Relaxed structures from a DFT study of gaseous TaF4(NH2); name: amidotetrafluorotantalum

They can include metastable forms and fragments. An ion may have rearranged or come apart. Learned potentials proposed many of the starting structures.

The neutral form of TaF4(NH2) (4 F, 2 H, 1 N and 1 Ta atoms, singlet), relaxed in ωB97X-D3(BJ):
8
pbc="F F F"
Ta 0.274 -0.439 0.428
F 1.95 -1.162 0.025
F -0.601 -1.786 -0.559
F -0.668 -0.897 1.976
F 1.061 1.044 1.285
N -0.521 0.837 -0.815
H -1.118 0.568 -1.582
H -0.377 1.834 -0.757

The cation of TaF4(NH2) (4 F, 2 H, 1 N and 1 Ta atoms, charge +1, doublet), relaxed in ωB97X-D3(BJ):
8
pbc="F F F"
Ta 0.14 -0.52 0.706
F 1.869 -0.37 0.146
F -0.959 -1.619 -0.253
F 0.395 -1.593 2.156
F -0.58 0.925 1.557
N -0.225 0.828 -1.124
H -0.532 0.504 -2.045
H -0.108 1.845 -1.144

The anion of TaF4(NH2) (4 F, 2 H, 1 N and 1 Ta atoms, charge -1, doublet), relaxed in ωB97X-D3(BJ):
8
pbc="F F F"
Ta 0.285 -0.451 0.453
F 2.012 -1.095 -0.113
F -0.587 -2.004 -0.47
F -0.825 -0.761 1.999
F 1.162 1.098 1.383
N -0.528 0.826 -0.839
H -1.132 0.559 -1.605
H -0.386 1.827 -0.808
